Relaxed surfaces of Pr3InAu5 (Pmn21)

Miller indices refer to the conventional cell with roughly a = 4.8 Å, b = 7.2 Å, c = 24.8 Å. A slab's termination, or an adsorbate's site, needn't be the most stable one. Unless it was free, the lattice is the bulk crystal's, which may come from another functional.

A (111) slab (60 Au, 12 In and 36 Pr atoms), relaxed in RPBE with the first 43 atoms held:
108
Lattice="8.7974 0 0 2.5895 25.8566 0 0 0 27.2007" pbc="T T F"
Au 9.292 6.175 11.325
Au 6.503 17.502 11.28
Pr 7.936 12.195 11.384
Au 10.627 19.099 11.351
In 8.891 8.953 11.499
Pr 1.885 3.035 11.741
Au 5.935 23.317 11.821
Pr 3.509 16.319 12.012
In 2.23 21.797 12.036
Au 5.186 10.334 12.169
In 4.733 13.132 12.312
Au 7.658 1.652 12.422
Pr 6.271 6.992 12.354
In 3.798 0.168 12.542
Pr 7.856 20.351 12.611
Au 9.671 14.508 12.881
Au 8.004 4.375 13.076
Au 3.291 5.797 13.094
Au 9.325 17.301 13.093
Pr 3.184 24.847 13.139
Pr 2.148 11.13 13.184
Au 5.241 18.659 13.512
Au 4.76 21.451 13.636
Pr 5.023 3.109 13.804
Au 3.771 8.492 13.831
Au 7.916 9.962 13.896
Pr 6.647 15.616 13.953
Au 9.413 22.87 14.025
Au 8.969 25.685 14.176
Pr 9.473 7.131 14.469
Au 2.326 1.24 14.623
Au 8.36 12.688 14.613
Au 3.616 14.168 14.62
Pr 2.26 19.571 14.582
Au 2.028 4.011 14.864
Pr 6.383 23.763 15.06
Au 3.914 16.88 15.241
Au 6.702 5.553 15.286
Pr 5.347 11.573 15.345
Au 8.037 18.477 15.311
In 6.301 8.332 15.46
Pr 8.093 2.413 15.702
Au 3.346 22.695 15.782
Pr 4.31 3.726 8.128
In 7.699 13.898 8.101
In 5.395 22.385 8.078
Au 7.87 24.198 8.124
In 6.495 0.913 8.284
Pr 5.925 16.887 8.35
Pr 8.73 7.824 8.535
Au 7.579 11.124 8.478
Au 1.514 2.473 8.695
Pr 10.407 20.95 8.86
Au 1.848 5.365 8.973
Au 6.072 6.273 9.008
Au 3.187 18.072 9.049
Au 3.448 15.139 9.135
Pr 5.472 25.587 9.341
Pr 4.572 11.75 9.371
Au 7.964 19.024 9.357
Au 1.752 10.378 9.667
Au 7.602 21.821 9.849
Pr 7.557 3.728 9.946
Au 6.246 9.021 9.897
Au 3.274 23.401 9.989
Au 8.792 0.408 10.125
Pr 9.202 16.22 10.114
Pr 3.28 7.795 10.503
Au 6.223 14.708 10.522
Au 4.912 1.846 10.58
Au 2.062 13.155 10.636
Pr 4.859 20.204 10.665
Au 4.614 4.66 10.944
Pr 8.937 24.424 11.074
Pr 9.764 15.691 15.877
Au 2.421 9.647 16.033
In 8.421 21.156 16.012
Pr 3.705 6.397 16.343
In 2.121 12.49 16.299
Au 5.156 0.993 16.397
Pr 5.234 19.742 16.548
In 3.73 25.443 16.51
Au 7.075 13.759 16.949
Au 6.858 16.569 16.975
Au 5.498 3.708 17.053
Pr 9.416 24.149 17.109
Au 0.834 5.151 17.158
Pr 8.147 10.566 17.214
Pr 2.69 2.472 17.605
Au 2.659 18.04 17.563
Au 10.874 20.87 17.587
Pr 4.289 15.03 17.743
Au 0.898 7.953 17.842
Au 5.109 8.949 17.941
Au 6.297 24.906 17.905
Au 6.76 21.957 18.122
Pr 7.007 6.34 18.269
Au 5.294 11.959 18.339
Pr 8.55 18.83 18.364
Au 8.529 2.868 18.644
Au 9.561 13.01 18.677
Pr 3.969 23.015 18.755
Au 10.129 15.822 18.876
Au 11.22 25.805 18.949
Pr 2.655 10.556 18.986
Au 5.459 18.018 19.032
Au 4.13 5.074 19.1
In 2.962 7.427 19.875

A (111) slab (60 Au, 12 In and 36 Pr atoms), relaxed in RPBE with the first 54 atoms held:
108
Lattice="8.7974 0 0 2.5895 25.8566 0 0 0 27.2007" pbc="T T F"
In 5.395 22.385 6.828
Pr 4.31 3.726 6.878
In 7.699 13.898 6.851
Au 7.87 24.198 6.874
In 6.495 0.913 7.034
Pr 5.925 16.887 7.1
Au 7.579 11.124 7.228
Pr 8.73 7.824 7.285
Au 1.514 2.473 7.445
Pr 10.407 20.95 7.61
Au 1.848 5.365 7.723
Au 6.072 6.273 7.758
Au 3.187 18.072 7.799
Au 3.448 15.139 7.885
Pr 4.572 11.75 8.121
Au 7.964 19.024 8.107
Pr 5.472 25.587 8.091
Au 1.752 10.378 8.417
Au 6.246 9.021 8.647
Au 7.602 21.821 8.599
Pr 7.557 3.728 8.696
Au 3.274 23.401 8.739
Au 8.792 0.408 8.875
Pr 9.202 16.22 8.864
Au 4.912 1.846 9.33
Pr 3.28 7.795 9.253
Au 6.223 14.708 9.272
Au 2.062 13.155 9.386
Pr 4.859 20.204 9.415
Au 4.614 4.66 9.694
Pr 8.937 24.424 9.824
Au 6.503 17.502 10.03
Au 9.292 6.175 10.075
Pr 7.936 12.195 10.134
Au 10.627 19.099 10.101
In 8.891 8.953 10.249
Pr 1.885 3.035 10.491
Au 5.935 23.317 10.571
Pr 3.509 16.319 10.762
In 2.23 21.797 10.786
Au 5.186 10.334 10.919
Pr 6.271 6.992 11.104
In 4.733 13.132 11.062
Au 7.658 1.652 11.172
In 3.798 0.168 11.292
Pr 7.856 20.351 11.361
Au 9.671 14.508 11.631
Au 8.004 4.375 11.826
Au 3.291 5.797 11.844
Au 9.325 17.301 11.843
Pr 2.148 11.13 11.934
Pr 3.184 24.847 11.889
Au 5.241 18.659 12.262
Au 4.76 21.451 12.386
Pr 5.055 3.081 12.606
Au 3.792 8.5 12.556
Au 8.02 9.942 12.697
Pr 6.631 15.608 12.727
Au 9.477 22.811 12.855
Au 9.046 25.631 12.907
Pr 0.77 7.005 13.219
Pr 2.277 19.524 13.342
Au 2.378 1.246 13.404
Au 8.465 12.667 13.415
Au 3.674 14.113 13.447
Au 2.181 4.025 13.696
Pr 6.449 23.749 13.75
Pr 5.319 11.333 13.924
Au 3.951 16.858 14.009
Au 6.826 5.491 14.122
Au 8.055 18.455 14.075
Pr 8.209 2.429 14.338
In 6.735 8.246 14.488
Au 3.412 22.679 14.539
Pr 9.774 15.621 14.617
Au 2.313 9.599 14.709
In 8.438 21.12 14.795
Au 5.212 0.968 15.133
Pr 3.87 6.487 15.102
In 2.27 12.423 15.189
Pr 5.25 19.711 15.318
In 3.821 25.42 15.279
Au 6.862 13.747 15.503
Au 6.854 16.555 15.743
Au 5.558 3.67 15.871
Au 0.854 5.113 15.909
Pr 9.49 24.118 15.861
Pr 8.165 10.888 16.14
Au 2.625 17.979 16.315
Au 2.124 20.833 16.34
Pr 2.744 2.501 16.388
Au 9.361 8.047 16.352
Pr 4.245 15.038 16.546
Au 6.394 24.821 16.626
Au 5.388 8.884 16.848
Au 5.085 11.858 16.908
Au 6.821 21.852 16.949
Pr 8.551 18.812 17.138
Pr 7.051 6.113 17.239
Au 8.525 2.78 17.339
Pr 4.042 22.966 17.507
Au 10.15 15.657 17.627
Pr 2.703 9.984 17.697
Au 11.294 25.746 17.715
Au 4.017 5.154 17.829
Au 10.066 12.742 17.777
Au 5.469 18.001 17.815
In 1.613 6.453 18.472

A (111) slab (60 Au, 12 In and 36 Pr atoms), relaxed in RPBE with the first 55 atoms held:
108
Lattice="8.7974 0 0 2.5895 25.8566 0 0 0 27.2007" pbc="T T F"
In 2.962 7.427 6.076
Au 4.13 5.074 6.85
Au 5.459 18.018 6.918
Pr 2.655 10.556 6.965
Au 11.22 25.805 7.002
Au 10.129 15.822 7.075
Pr 3.969 23.015 7.196
Au 8.529 2.868 7.307
Au 9.561 13.01 7.274
Au 5.294 11.959 7.612
Pr 8.55 18.83 7.587
Pr 7.007 6.34 7.682
Au 6.76 21.957 7.829
Au 5.109 8.949 8.009
Au 6.297 24.906 8.046
Au 0.898 7.953 8.108
Pr 4.289 15.03 8.208
Pr 2.69 2.472 8.346
Au 2.659 18.04 8.387
Au 10.874 20.87 8.363
Pr 8.147 10.566 8.737
Au 0.834 5.151 8.793
Pr 9.416 24.149 8.842
Au 5.498 3.708 8.898
Au 7.075 13.759 9.002
Au 6.858 16.569 8.975
Pr 5.234 19.742 9.403
In 3.73 25.443 9.44
Au 5.156 0.993 9.554
Pr 3.705 6.397 9.607
In 2.121 12.49 9.651
Au 2.421 9.647 9.918
In 8.421 21.156 9.939
Pr 9.764 15.691 10.074
Pr 8.093 2.413 10.249
Au 3.346 22.695 10.169
In 6.301 8.332 10.491
Pr 5.347 11.573 10.606
Au 8.037 18.477 10.639
Au 6.702 5.553 10.665
Au 3.914 16.88 10.71
Pr 6.383 23.763 10.891
Au 2.028 4.011 11.087
Au 2.326 1.24 11.327
Au 8.36 12.688 11.337
Au 3.616 14.168 11.331
Pr 2.26 19.571 11.369
Pr 9.473 7.131 11.482
Au 8.969 25.685 11.774
Au 9.413 22.87 11.926
Pr 6.647 15.616 11.998
Pr 5.023 3.109 12.147
Au 3.771 8.492 12.12
Au 7.916 9.962 12.055
Au 4.76 21.451 12.315
Au 5.218 18.658 12.428
Au 3.257 5.814 12.832
Pr 2.111 11.178 12.769
Au 7.981 4.353 12.881
Au 9.296 17.288 12.866
Pr 3.145 24.844 12.854
Au 9.621 14.472 13.13
Pr 7.829 20.326 13.32
In 3.742 0.16 13.429
Au 7.583 1.636 13.568
Pr 6.25 6.998 13.601
In 4.732 13.155 13.644
Au 5.064 10.348 13.822
Pr 3.481 16.337 13.909
In 10.931 21.792 13.969
Pr 1.858 3.074 14.197
Au 5.843 23.302 14.227
In 8.899 8.942 14.419
Pr 7.837 12.123 14.645
Au 6.441 17.446 14.635
Au 10.527 19.076 14.648
Au 9.213 6.164 14.665
Pr 8.868 24.421 14.892
Au 4.579 4.666 14.99
Pr 4.805 20.191 15.275
Au 4.856 1.851 15.378
Au 1.963 13.124 15.372
Pr 3.246 7.788 15.452
Au 6.194 14.683 15.482
Pr 9.157 16.185 15.838
Au 8.722 0.4 15.865
Pr 7.511 3.712 16.015
Au 6.217 9.048 16.047
Au 3.207 23.4 15.991
Au 7.558 21.792 16.107
Au 1.697 10.356 16.313
Pr 4.491 11.771 16.609
Au 7.905 18.996 16.552
Pr 5.412 25.593 16.628
Au 3.4 15.132 16.794
Au 6.033 6.288 16.921
Au 3.141 18.064 16.912
Au 1.796 5.378 16.999
Pr 10.345 20.933 17.123
Au 1.466 2.485 17.243
Pr 8.687 7.854 17.415
Au 7.481 11.127 17.558
Pr 5.876 16.891 17.594
In 6.417 0.909 17.686
Pr 4.258 3.748 17.814
Au 7.804 24.186 17.839
In 7.655 13.901 17.913
In 5.343 22.373 17.862

A (111) slab with H added as an adsorbate (60 Au, 1 H, 12 In and 36 Pr atoms), relaxed in RPBE with the first 55 atoms held:
109
Lattice="8.7974 0 0 2.5895 25.8566 0 0 0 27.2007" pbc="T T F"
In 2.962 7.427 6.076
Au 4.13 5.074 6.85
Au 5.459 18.018 6.918
Pr 2.655 10.556 6.965
Au 11.22 25.805 7.002
Au 10.129 15.822 7.075
Pr 3.969 23.015 7.196
Au 8.529 2.868 7.307
Au 9.561 13.01 7.274
Au 5.294 11.959 7.612
Pr 8.55 18.83 7.587
Pr 7.007 6.34 7.682
Au 6.76 21.957 7.829
Au 5.109 8.949 8.009
Au 6.297 24.906 8.046
Au 0.898 7.953 8.108
Pr 4.289 15.03 8.208
Pr 2.69 2.472 8.346
Au 2.659 18.04 8.387
Au 10.874 20.87 8.363
Pr 8.147 10.566 8.737
Au 0.834 5.151 8.793
Pr 9.416 24.149 8.842
Au 5.498 3.708 8.898
Au 7.075 13.759 9.002
Au 6.858 16.569 8.975
Pr 5.234 19.742 9.403
In 3.73 25.443 9.44
Au 5.156 0.993 9.554
Pr 3.705 6.397 9.607
In 2.121 12.49 9.651
Au 2.421 9.647 9.918
In 8.421 21.156 9.939
Pr 9.764 15.691 10.074
Pr 8.093 2.413 10.249
Au 3.346 22.695 10.169
In 6.301 8.332 10.491
Pr 5.347 11.573 10.606
Au 8.037 18.477 10.639
Au 6.702 5.553 10.665
Au 3.914 16.88 10.71
Pr 6.383 23.763 10.891
Au 2.028 4.011 11.087
Au 2.326 1.24 11.327
Au 8.36 12.688 11.337
Au 3.616 14.168 11.331
Pr 2.26 19.571 11.369
Pr 9.473 7.131 11.482
Au 8.969 25.685 11.774
Au 9.413 22.87 11.926
Pr 6.647 15.616 11.998
Pr 5.023 3.109 12.147
Au 3.771 8.492 12.12
Au 7.916 9.962 12.055
Au 4.76 21.451 12.315
Au 5.212 18.655 12.439
Au 3.26 5.807 12.843
Pr 2.118 11.172 12.78
Au 7.986 4.35 12.874
Au 9.306 17.29 12.867
Pr 3.147 24.845 12.851
Au 9.627 14.473 13.126
Pr 7.841 20.296 13.321
In 3.714 0.158 13.459
Au 7.563 1.636 13.583
Pr 6.235 6.987 13.603
In 4.756 13.154 13.636
Au 5.064 10.35 13.821
Pr 3.49 16.335 13.935
In 10.927 21.805 13.986
Pr 1.843 3.089 14.188
Au 5.891 23.29 14.203
In 8.888 8.954 14.42
Au 9.218 6.187 14.642
Pr 7.863 12.144 14.639
Au 6.442 17.443 14.646
Au 10.546 19.08 14.645
Pr 8.875 24.431 14.867
Au 4.557 4.64 15.022
Pr 4.827 20.222 15.282
Au 4.914 1.826 15.361
Pr 3.242 7.779 15.45
Au 1.977 13.138 15.377
Au 6.191 14.679 15.502
Au 8.821 0.329 15.781
Pr 9.159 16.192 15.839
Pr 7.558 3.723 16.015
Au 3.316 23.358 16.024
Au 6.213 9.05 16.051
Au 7.594 21.794 16.086
Au 1.713 10.357 16.303
Pr 4.51 11.801 16.609
Au 7.922 19 16.556
Au 3.399 15.141 16.822
Pr 5.491 25.655 16.771
Au 1.784 5.301 16.938
Au 6.02 6.274 16.912
Au 3.158 18.075 16.912
Pr 10.38 20.934 17.124
Au 1.328 2.456 17.292
Pr 8.689 7.827 17.395
Au 7.497 11.128 17.542
In 6.558 0.883 17.645
Pr 5.886 16.902 17.607
Pr 4.19 3.57 17.828
Au 7.908 24.164 17.833
In 7.657 13.903 17.933
In 5.438 22.369 17.918
H 2.852 1.648 18.337

A (111) slab with H added as an adsorbate (60 Au, 1 H, 12 In and 36 Pr atoms), relaxed in RPBE with the first 54 atoms held:
109
Lattice="8.7974 0 0 2.5895 25.8566 0 0 0 27.2007" pbc="T T F"
In 5.395 22.385 6.828
Pr 4.31 3.726 6.878
In 7.699 13.898 6.851
Au 7.87 24.198 6.874
In 6.495 0.913 7.034
Pr 5.925 16.887 7.1
Au 7.579 11.124 7.228
Pr 8.73 7.824 7.285
Au 1.514 2.473 7.445
Pr 10.407 20.95 7.61
Au 1.848 5.365 7.723
Au 6.072 6.273 7.758
Au 3.187 18.072 7.799
Au 3.448 15.139 7.885
Pr 4.572 11.75 8.121
Au 7.964 19.024 8.107
Pr 5.472 25.587 8.091
Au 1.752 10.378 8.417
Au 6.246 9.021 8.647
Au 7.602 21.821 8.599
Pr 7.557 3.728 8.696
Au 3.274 23.401 8.739
Au 8.792 0.408 8.875
Pr 9.202 16.22 8.864
Au 4.912 1.846 9.33
Pr 3.28 7.795 9.253
Au 6.223 14.708 9.272
Au 2.062 13.155 9.386
Pr 4.859 20.204 9.415
Au 4.614 4.66 9.694
Pr 8.937 24.424 9.824
Au 6.503 17.502 10.03
Au 9.292 6.175 10.075
Pr 7.936 12.195 10.134
Au 10.627 19.099 10.101
In 8.891 8.953 10.249
Pr 1.885 3.035 10.491
Au 5.935 23.317 10.571
Pr 3.509 16.319 10.762
In 2.23 21.797 10.786
Au 5.186 10.334 10.919
Pr 6.271 6.992 11.104
In 4.733 13.132 11.062
Au 7.658 1.652 11.172
In 3.798 0.168 11.292
Pr 7.856 20.351 11.361
Au 9.671 14.508 11.631
Au 8.004 4.375 11.826
Au 3.291 5.797 11.844
Au 9.325 17.301 11.843
Pr 2.148 11.13 11.934
Pr 3.184 24.847 11.889
Au 5.241 18.659 12.262
Au 4.76 21.451 12.386
Au 3.784 8.499 12.541
Pr 5.063 3.079 12.598
Au 8.02 9.938 12.69
Pr 6.612 15.63 12.733
Au 9.484 22.805 12.858
Au 9.051 25.625 12.897
Pr 0.77 6.99 13.236
Pr 2.265 19.522 13.345
Au 2.381 1.253 13.4
Au 8.447 12.669 13.417
Au 3.665 14.12 13.433
Au 2.193 4.034 13.718
Pr 6.443 23.757 13.761
Pr 5.346 11.355 13.903
Au 3.931 16.859 14.016
Au 6.83 5.523 14.118
Au 8.042 18.44 14.082
Pr 8.228 2.465 14.344
In 6.779 8.281 14.547
Au 3.415 22.693 14.539
Au 2.327 9.566 14.702
Pr 9.726 15.562 14.68
In 8.417 21.116 14.781
Au 5.235 0.974 15.124
Pr 3.896 6.5 15.097
In 2.288 12.391 15.115
Pr 5.235 19.717 15.325
In 3.815 25.436 15.271
Au 6.821 13.78 15.492
Au 5.579 3.675 15.849
Au 6.821 16.571 15.766
Pr 9.493 24.108 15.86
Au 0.965 5.144 15.985
Pr 8.192 10.967 16.203
Au 9.31 8.094 16.343
Au 2.616 18.053 16.286
Au 2.095 20.889 16.348
Pr 2.779 2.492 16.391
Pr 4.172 15.032 16.571
Au 6.391 24.864 16.627
Au 5.398 8.875 16.9
Au 5.128 11.857 16.914
Au 6.793 21.905 16.907
Pr 8.541 18.838 17.148
Pr 7.09 6.088 17.23
Au 8.556 2.827 17.339
Pr 4.03 23.007 17.517
Au 1.421 13.105 17.629
Pr 2.686 10.079 17.661
Au 10.118 15.895 17.671
Au 11.287 25.797 17.689
Au 4.059 5.147 17.819
Au 5.447 18.011 17.826
H 9.557 11.498 18.243
In 1.775 6.662 18.45

A (111) slab (60 Au, 12 In and 36 Pr atoms), relaxed in RPBE with the first 54 atoms held:
108
Lattice="8.7974 0 0 2.5895 25.8566 0 0 0 27.2007" pbc="T T F"
In 5.395 22.385 6.828
Pr 4.31 3.726 6.878
In 7.699 13.898 6.851
Au 7.87 24.198 6.874
In 6.495 0.913 7.034
Pr 5.925 16.887 7.1
Au 7.579 11.124 7.228
Pr 8.73 7.824 7.285
Au 1.514 2.473 7.445
Pr 10.407 20.95 7.61
Au 1.848 5.365 7.723
Au 6.072 6.273 7.758
Au 3.187 18.072 7.799
Au 3.448 15.139 7.885
Pr 4.572 11.75 8.121
Au 7.964 19.024 8.107
Pr 5.472 25.587 8.091
Au 1.752 10.378 8.417
Au 6.246 9.021 8.647
Au 7.602 21.821 8.599
Pr 7.557 3.728 8.696
Au 3.274 23.401 8.739
Au 8.792 0.408 8.875
Pr 9.202 16.22 8.864
Au 4.912 1.846 9.33
Pr 3.28 7.795 9.253
Au 6.223 14.708 9.272
Au 2.062 13.155 9.386
Pr 4.859 20.204 9.415
Au 4.614 4.66 9.694
Pr 8.937 24.424 9.824
Au 6.503 17.502 10.03
Au 9.292 6.175 10.075
Pr 7.936 12.195 10.134
Au 10.627 19.099 10.101
In 8.891 8.953 10.249
Pr 1.885 3.035 10.491
Au 5.935 23.317 10.571
Pr 3.509 16.319 10.762
In 2.23 21.797 10.786
Au 5.186 10.334 10.919
Pr 6.271 6.992 11.104
In 4.733 13.132 11.062
Au 7.658 1.652 11.172
In 3.798 0.168 11.292
Pr 7.856 20.351 11.361
Au 9.671 14.508 11.631
Au 8.004 4.375 11.826
Au 3.291 5.797 11.844
Au 9.325 17.301 11.843
Pr 2.148 11.13 11.934
Pr 3.184 24.847 11.889
Au 5.241 18.659 12.262
Au 4.76 21.451 12.386
Au 3.78 8.498 12.543
Pr 5.056 3.08 12.605
Au 8.006 9.937 12.691
Pr 6.619 15.621 12.737
Au 9.489 22.808 12.861
Au 9.052 25.628 12.905
Pr 0.773 7.001 13.228
Pr 2.268 19.531 13.344
Au 2.382 1.249 13.406
Au 8.457 12.665 13.407
Au 3.674 14.119 13.448
Au 2.184 4.031 13.706
Pr 6.447 23.756 13.754
Pr 5.308 11.313 13.93
Au 3.942 16.866 14.011
Au 6.823 5.498 14.116
Au 8.047 18.452 14.077
Pr 8.219 2.448 14.341
In 6.773 8.249 14.52
Au 3.418 22.685 14.544
Pr 9.763 15.626 14.618
Au 2.341 9.605 14.718
In 8.423 21.12 14.782
Au 5.234 0.971 15.135
Pr 3.879 6.496 15.094
In 2.268 12.437 15.189
Pr 5.233 19.713 15.332
In 3.818 25.428 15.283
Au 6.846 13.77 15.485
Au 6.854 16.57 15.766
Au 5.576 3.675 15.873
Pr 9.497 24.099 15.872
Au 0.919 5.125 15.966
Pr 8.159 10.916 16.132
Au 2.606 17.993 16.307
Au 2.115 20.855 16.349
Pr 2.769 2.497 16.386
Au 9.356 8.072 16.35
Pr 4.236 15.06 16.552
Au 6.4 24.835 16.627
Au 5.347 8.904 16.822
Au 5.074 11.89 16.9
Au 6.818 21.866 16.934
Pr 8.539 18.837 17.14
Pr 7.069 6.128 17.215
Au 8.552 2.788 17.335
Pr 4.045 22.978 17.52
Au 10.132 15.693 17.626
Pr 2.682 10.049 17.709
Au 11.296 25.751 17.719
Au 4.045 5.16 17.825
Au 10.039 12.79 17.775
Au 5.458 18.007 17.835
In 1.708 6.573 18.476

A (111) slab with O added as an adsorbate (60 Au, 12 In, 1 O and 36 Pr atoms), relaxed in RPBE with the first 55 atoms held:
109
Lattice="8.7974 0 0 2.5895 25.8566 0 0 0 27.2007" pbc="T T F"
In 2.962 7.427 6.076
Au 4.13 5.074 6.85
Au 5.459 18.018 6.918
Pr 2.655 10.556 6.965
Au 11.22 25.805 7.002
Au 10.129 15.822 7.075
Pr 3.969 23.015 7.196
Au 8.529 2.868 7.307
Au 9.561 13.01 7.274
Au 5.294 11.959 7.612
Pr 8.55 18.83 7.587
Pr 7.007 6.34 7.682
Au 6.76 21.957 7.829
Au 5.109 8.949 8.009
Au 6.297 24.906 8.046
Au 0.898 7.953 8.108
Pr 4.289 15.03 8.208
Pr 2.69 2.472 8.346
Au 2.659 18.04 8.387
Au 10.874 20.87 8.363
Pr 8.147 10.566 8.737
Au 0.834 5.151 8.793
Pr 9.416 24.149 8.842
Au 5.498 3.708 8.898
Au 7.075 13.759 9.002
Au 6.858 16.569 8.975
Pr 5.234 19.742 9.403
In 3.73 25.443 9.44
Au 5.156 0.993 9.554
Pr 3.705 6.397 9.607
In 2.121 12.49 9.651
Au 2.421 9.647 9.918
In 8.421 21.156 9.939
Pr 9.764 15.691 10.074
Pr 8.093 2.413 10.249
Au 3.346 22.695 10.169
In 6.301 8.332 10.491
Pr 5.347 11.573 10.606
Au 8.037 18.477 10.639
Au 6.702 5.553 10.665
Au 3.914 16.88 10.71
Pr 6.383 23.763 10.891
Au 2.028 4.011 11.087
Au 2.326 1.24 11.327
Au 8.36 12.688 11.337
Au 3.616 14.168 11.331
Pr 2.26 19.571 11.369
Pr 9.473 7.131 11.482
Au 8.969 25.685 11.774
Au 9.413 22.87 11.926
Pr 6.647 15.616 11.998
Pr 5.023 3.109 12.147
Au 3.771 8.492 12.12
Au 7.916 9.962 12.055
Au 4.76 21.451 12.315
Au 5.201 18.65 12.44
Au 3.251 5.811 12.821
Pr 2.12 11.12 12.807
Au 7.949 4.328 12.889
Au 9.297 17.326 12.876
Pr 3.201 24.783 12.879
Au 9.625 14.535 13.044
Pr 7.82 20.299 13.302
In 3.758 0.222 13.474
Au 7.734 1.583 13.482
Pr 6.156 6.987 13.53
In 4.771 13.16 13.601
Au 5.095 10.353 13.79
Pr 3.5 16.332 13.977
In 10.878 21.762 13.988
Pr 1.895 3.218 14.205
Au 5.893 23.316 14.192
Pr 7.896 12.282 14.518
In 8.497 8.956 14.745
Au 6.447 17.472 14.653
Au 10.545 19.055 14.682
Au 8.932 6.13 14.819
Pr 8.897 24.402 14.86
Au 4.63 4.712 15
Pr 2.91 7.719 15.326
Au 2.045 13.383 15.305
Pr 4.791 20.224 15.271
Au 4.799 1.898 15.539
Au 6.177 14.72 15.5
Au 8.784 0.309 15.854
Au 1.678 10.616 15.873
Pr 9.175 16.237 15.861
Au 3.297 23.297 15.998
Pr 7.575 3.375 16.092
Au 7.555 21.758 16.057
Au 5.727 8.899 16.158
Pr 4.505 11.935 16.556
Au 7.923 19.001 16.606
Pr 5.469 25.478 16.67
Au 3.439 15.22 16.921
Au 3.187 18.131 16.981
Au 1.745 5.366 17.057
Au 1.683 2.435 17.187
Pr 10.357 20.931 17.15
Au 7.382 11.047 17.277
Pr 7.442 6.797 17.504
Pr 5.922 16.927 17.639
In 6.42 0.68 17.716
O 6.698 4.723 17.804
In 7.746 13.812 17.838
Pr 4.497 4.074 17.938
Au 7.837 24.003 17.854
Au 4.222 7.127 18.03
In 5.379 22.255 17.964

A (111) slab with O added as an adsorbate (60 Au, 12 In, 1 O and 36 Pr atoms), relaxed in RPBE with the first 54 atoms held:
109
Lattice="8.7974 0 0 2.5895 25.8566 0 0 0 27.2007" pbc="T T F"
In 5.395 22.385 6.828
Pr 4.31 3.726 6.878
In 7.699 13.898 6.851
Au 7.87 24.198 6.874
In 6.495 0.913 7.034
Pr 5.925 16.887 7.1
Au 7.579 11.124 7.228
Pr 8.73 7.824 7.285
Au 1.514 2.473 7.445
Pr 10.407 20.95 7.61
Au 1.848 5.365 7.723
Au 6.072 6.273 7.758
Au 3.187 18.072 7.799
Au 3.448 15.139 7.885
Pr 4.572 11.75 8.121
Au 7.964 19.024 8.107
Pr 5.472 25.587 8.091
Au 1.752 10.378 8.417
Au 6.246 9.021 8.647
Au 7.602 21.821 8.599
Pr 7.557 3.728 8.696
Au 3.274 23.401 8.739
Au 8.792 0.408 8.875
Pr 9.202 16.22 8.864
Au 4.912 1.846 9.33
Pr 3.28 7.795 9.253
Au 6.223 14.708 9.272
Au 2.062 13.155 9.386
Pr 4.859 20.204 9.415
Au 4.614 4.66 9.694
Pr 8.937 24.424 9.824
Au 6.503 17.502 10.03
Au 9.292 6.175 10.075
Pr 7.936 12.195 10.134
Au 10.627 19.099 10.101
In 8.891 8.953 10.249
Pr 1.885 3.035 10.491
Au 5.935 23.317 10.571
Pr 3.509 16.319 10.762
In 2.23 21.797 10.786
Au 5.186 10.334 10.919
Pr 6.271 6.992 11.104
In 4.733 13.132 11.062
Au 7.658 1.652 11.172
In 3.798 0.168 11.292
Pr 7.856 20.351 11.361
Au 9.671 14.508 11.631
Au 8.004 4.375 11.826
Au 3.291 5.797 11.844
Au 9.325 17.301 11.843
Pr 2.148 11.13 11.934
Pr 3.184 24.847 11.889
Au 5.241 18.659 12.262
Au 4.76 21.451 12.386
Pr 5.037 3.077 12.602
Au 3.788 8.509 12.553
Au 7.998 9.94 12.687
Pr 6.643 15.601 12.712
Au 9.48 22.841 12.869
Au 9.027 25.655 12.913
Pr 0.765 7.03 13.177
Pr 2.304 19.518 13.303
Au 8.475 12.651 13.412
Au 2.369 1.113 13.483
Au 3.667 14.07 13.472
Au 2.158 3.932 13.601
Pr 6.478 23.8 13.805
Pr 5.301 11.297 13.937
Au 3.974 16.821 14
Au 6.826 5.465 14.12
Au 8.075 18.438 14.087
Pr 8.178 2.352 14.316
In 6.73 8.212 14.469
Pr 9.795 15.582 14.604
Au 3.42 22.639 14.593
Au 2.312 9.582 14.734
In 8.488 21.123 14.787
Pr 3.845 6.486 15.058
Au 5.14 0.89 15.209
In 2.273 12.391 15.259
Pr 5.297 19.596 15.318
Au 6.857 13.69 15.505
In 3.837 25.343 15.458
Au 0.779 5.161 15.682
Au 6.87 16.505 15.731
Au 5.492 3.666 15.82
Pr 8.164 10.845 16.144
Au 2.219 20.599 16.223
Au 9.336 7.991 16.338
Pr 9.599 24.039 16.298
Pr 2.679 2.579 16.361
Au 2.663 17.801 16.379
Pr 4.274 14.98 16.569
Au 6.417 24.634 16.745
Au 5.383 8.884 16.812
Au 5.035 11.804 16.92
Au 6.936 21.649 17.032
Au 8.719 1.355 17.127
Pr 8.569 18.727 17.13
Pr 7.003 6.12 17.261
Au 10.155 15.472 17.611
Pr 3.96 22.742 17.67
Au 3.962 5.206 17.797
Pr 2.671 9.796 17.757
Au 5.502 17.932 17.845
Au 1.277 12.552 17.88
O 10.815 23.585 18.042
Au 9.029 3.903 18.232
In 1.522 6.426 18.572
